Relaxed surfaces of Pd3Fe2Ti4Sn4 (P42/nmc)

Miller indices refer to the conventional cell with roughly a = 4.3 Å, c = 24.8 Å. A slab's termination, or an adsorbate's site, needn't be the most stable one. Unless it was free, the lattice is the bulk crystal's, which may come from another functional.

A (001) slab (4 Fe, 6 Pd, 8 Sn and 8 Ti atoms, net moment 0.7 μB), relaxed in r2SCAN with the first 16 atoms held:
26
Lattice="4.3708 0 0 0 4.3708 0 0 0 37.9162" pbc="T T F"
Pd 0 0 12.051
Ti 2.185 0 13.575
Sn 0 2.185 13.567
Pd 2.185 2.185 15.113
Sn 2.185 0 16.659
Ti 0 2.185 16.651
Pd 0 0 18.175
Sn 0 2.185 19.741
Ti 2.185 0 19.821
Fe 0 0 21.322
Fe 2.185 2.185 21.295
Ti 0 2.185 22.796
Sn 2.185 0 22.876
Pd 2.185 2.185 24.442
Ti 2.185 0 25.966
Sn 0 2.185 25.958
Sn 0 2.185 7.281
Ti 2.185 0 7.466
Fe 0 0 8.868
Fe 2.185 2.185 8.894
Ti 0 2.185 10.409
Sn 2.185 0 10.491
Pd 0 0 27.5
Ti 0 2.185 29.008
Sn 2.185 0 29.085
Pd 2.185 2.185 30.473

A (100) slab (12 Fe, 18 Pd, 24 Sn and 24 Ti atoms, net moment 3.1 μB), relaxed in r2SCAN:
78
Lattice="4.3708 0 0 0 24.7824 0 0 0 25.6269" pbc="T T F"
Sn 0 1.413 7.223
Sn 0 7.697 7.151
Sn 0 20.238 7.176
Sn 0 13.764 7.282
Fe 2.185 6.181 7.426
Ti 0 10.714 7.424
Pd 2.185 12.226 7.366
Ti 0 17.319 7.432
Pd 2.185 21.777 7.43
Pd 2.185 3.05 7.479
Fe 2.185 18.802 7.528
Ti 0 23.298 7.536
Ti 0 4.65 7.604
Ti 2.185 13.888 9.373
Pd 0 15.453 9.372
Ti 2.185 1.553 9.544
Fe 0 6.17 9.514
Ti 2.185 7.637 9.517
Pd 0 9.232 9.504
Sn 2.185 10.759 9.537
Fe 0 18.648 9.475
Pd 0 0.025 9.618
Sn 2.185 4.621 9.621
Sn 2.185 17.017 9.569
Ti 2.185 20.153 9.574
Sn 2.185 23.275 9.611
Pd 2.185 12.389 11.642
Sn 0 13.94 11.595
Ti 0 4.707 11.748
Fe 2.185 6.222 11.743
Sn 0 7.742 11.715
Ti 0 10.84 11.669
Ti 0 17.102 11.682
Fe 2.185 18.59 11.729
Sn 0 20.172 11.743
Sn 0 1.554 11.797
Pd 2.185 3.059 11.772
Pd 2.185 21.758 11.807
Ti 0 23.263 11.818
Sn 2.185 10.837 13.83
Ti 2.185 13.911 13.809
Pd 0 15.415 13.82
Sn 2.185 4.649 13.912
Fe 0 6.169 13.884
Ti 2.185 7.684 13.879
Pd 0 9.332 13.855
Sn 2.185 17.002 13.884
Fe 0 18.584 13.898
Ti 2.185 20.072 13.945
Pd 0 0.002 13.985
Ti 2.185 1.551 13.958
Sn 2.185 23.233 14.032
Sn 0 7.771 16.006
Pd 2.185 12.366 16.009
Sn 0 13.898 16.015
Sn 0 1.633 16.09
Pd 2.185 3.159 16.123
Ti 0 4.755 16.109
Fe 2.185 6.222 16.113
Ti 0 10.838 16.083
Ti 0 17.021 16.053
Sn 0 20.157 16.058
Fe 2.185 18.526 16.151
Pd 2.185 21.721 16.255
Ti 0 23.285 16.254
Ti 2.185 7.741 18.023
Pd 0 9.341 18.148
Ti 2.185 13.876 18.09
Fe 0 18.372 18.099
Ti 2.185 1.677 18.203
Fe 0 6.21 18.201
Pd 0 15.397 18.197
Ti 2.185 19.855 18.195
Pd 0 0.165 18.261
Sn 2.185 23.41 18.345
Sn 2.185 10.978 18.404
Sn 2.185 4.694 18.476
Sn 2.185 16.936 18.451

A (101) slab (12 Fe, 18 Pd, 24 Sn and 24 Ti atoms, net moment 4.4 μB), relaxed in r2SCAN:
78
Lattice="4.3708 0 0 0 25.1649 0 0 0 28.15" pbc="T T F"
Sn 2.185 23.145 7.477
Pd 0 24.592 7.698
Ti 2.185 0.937 7.996
Sn 2.185 3.918 8.249
Ti 0 16.597 8.62
Fe 0 5.354 8.778
Fe 2.185 18.031 8.884
Sn 0 19.521 8.894
Pd 2.185 21.037 9.126
Ti 2.185 6.826 9.219
Pd 0 8.416 9.359
Sn 2.185 10.073 9.369
Ti 0 22.536 9.372
Sn 0 0.467 10.091
Ti 2.185 12.859 10.14
Pd 2.185 1.984 10.304
Pd 0 14.373 10.258
Ti 0 3.552 10.587
Sn 2.185 15.92 10.557
Fe 2.185 4.996 10.843
Fe 0 17.547 10.82
Ti 2.185 19.036 11.12
Sn 0 6.505 11.207
Ti 0 9.543 11.647
Sn 2.185 22.121 11.568
Pd 0 23.64 11.866
Pd 2.185 11.033 11.968
Ti 2.185 0.003 12.156
Sn 0 12.556 12.211
Sn 2.185 3.059 12.736
Ti 0 15.678 12.739
Fe 0 4.555 13.015
Fe 2.185 17.138 12.997
Ti 2.185 6.051 13.285
Sn 0 18.721 13.255
Pd 2.185 20.286 13.528
Pd 0 7.676 13.59
Ti 0 21.777 13.759
Sn 2.185 9.157 13.861
Sn 0 24.794 14.289
Ti 2.185 12.175 14.391
Pd 2.185 1.111 14.56
Pd 0 13.665 14.622
Ti 0 2.736 14.865
Sn 2.185 15.23 14.895
Fe 2.185 4.232 15.135
Fe 0 16.813 15.153
Sn 0 5.727 15.414
Ti 2.185 18.273 15.411
Sn 2.185 21.396 15.939
Ti 0 8.783 15.994
Pd 0 22.919 16.182
Pd 2.185 10.312 16.284
Ti 2.185 24.409 16.503
Sn 0 11.831 16.582
Sn 2.185 2.282 16.943
Ti 0 14.916 17.03
Fe 0 3.791 17.307
Fe 2.185 16.404 17.33
Ti 2.185 5.235 17.563
Sn 0 18.031 17.593
Pd 0 6.803 17.846
Pd 2.185 19.579 17.892
Ti 0 21.093 18.01
Sn 2.185 8.32 18.059
Pd 2.185 0.371 18.791
Ti 2.185 11.416 18.778
Sn 0 23.878 18.781
Ti 0 1.96 18.931
Pd 0 12.914 19.024
Sn 2.185 14.431 19.256
Fe 0 15.921 19.266
Fe 2.185 3.432 19.372
Ti 2.185 17.354 19.53
Sn 0 4.869 19.901
Ti 0 7.85 20.154
Pd 2.185 9.36 20.452
Sn 0 10.807 20.673

A (103) slab (12 Fe, 18 Pd, 24 Sn and 24 Ti atoms, net moment 2 μB), relaxed in r2SCAN:
78
Lattice="4.3708 0 0 0 28.0375 0 0 0 25.8242" pbc="T T F"
Sn 2.185 4.435 7.436
Ti 0 18.139 7.567
Sn 0 0.558 8.084
Ti 2.185 14.291 8.103
Fe 0 5.717 8.196
Fe 2.185 19.455 8.234
Sn 2.185 24.697 8.447
Pd 2.185 1.935 8.529
Pd 0 15.616 8.49
Sn 0 20.86 8.629
Ti 0 10.58 8.689
Pd 0 26.069 8.956
Pd 2.185 11.911 9.116
Ti 2.185 6.837 9.152
Ti 0 3.363 9.283
Sn 2.185 16.99 9.305
Pd 2.185 22.213 9.361
Pd 0 8.233 9.61
Ti 2.185 27.43 9.593
Sn 0 13.304 9.84
Fe 0 18.44 9.965
Ti 0 23.551 10.044
Fe 2.185 4.558 10.147
Sn 2.185 9.566 10.433
Ti 2.185 19.758 10.676
Sn 0 5.88 10.934
Sn 2.185 2.101 11.17
Ti 0 16.101 11.268
Sn 0 26.329 11.576
Ti 2.185 12.29 11.804
Fe 0 3.434 11.974
Fe 2.185 17.414 11.957
Sn 2.185 22.564 12.013
Pd 2.185 27.687 12.241
Ti 0 8.593 12.357
Pd 0 13.635 12.478
Sn 0 18.85 12.63
Pd 0 23.923 12.735
Ti 2.185 4.754 12.757
Ti 0 1.089 13.067
Pd 2.185 9.957 13.089
Sn 2.185 15.03 13.195
Pd 2.185 20.245 13.346
Ti 2.185 25.287 13.468
Pd 0 6.193 13.583
Sn 0 11.316 13.811
Fe 2.185 2.408 13.85
Fe 0 16.466 13.867
Ti 0 21.59 14.02
Sn 2.185 7.551 14.248
Ti 2.185 17.779 14.556
Sn 0 3.742 14.654
Sn 2.185 28 14.89
Ti 0 14.122 15.149
Sn 0 24.314 15.391
Fe 0 1.284 15.677
Ti 2.185 10.329 15.78
Fe 2.185 15.44 15.859
Sn 2.185 20.576 15.984
Ti 0 6.45 16.232
Pd 2.185 25.647 16.214
Ti 2.185 2.48 16.542
Pd 0 11.667 16.463
Sn 0 16.89 16.519
Pd 0 21.969 16.709
Ti 0 27.043 16.673
Pd 2.185 7.811 16.868
Ti 2.185 23.3 17.135
Sn 2.185 13.02 17.196
Pd 0 3.908 17.296
Pd 2.185 18.264 17.334
Sn 0 9.183 17.377
Fe 2.185 0.125 17.628
Fe 0 14.425 17.59
Sn 2.185 5.284 17.74
Ti 0 19.589 17.722
Ti 2.185 15.741 18.257
Sn 0 1.408 18.388
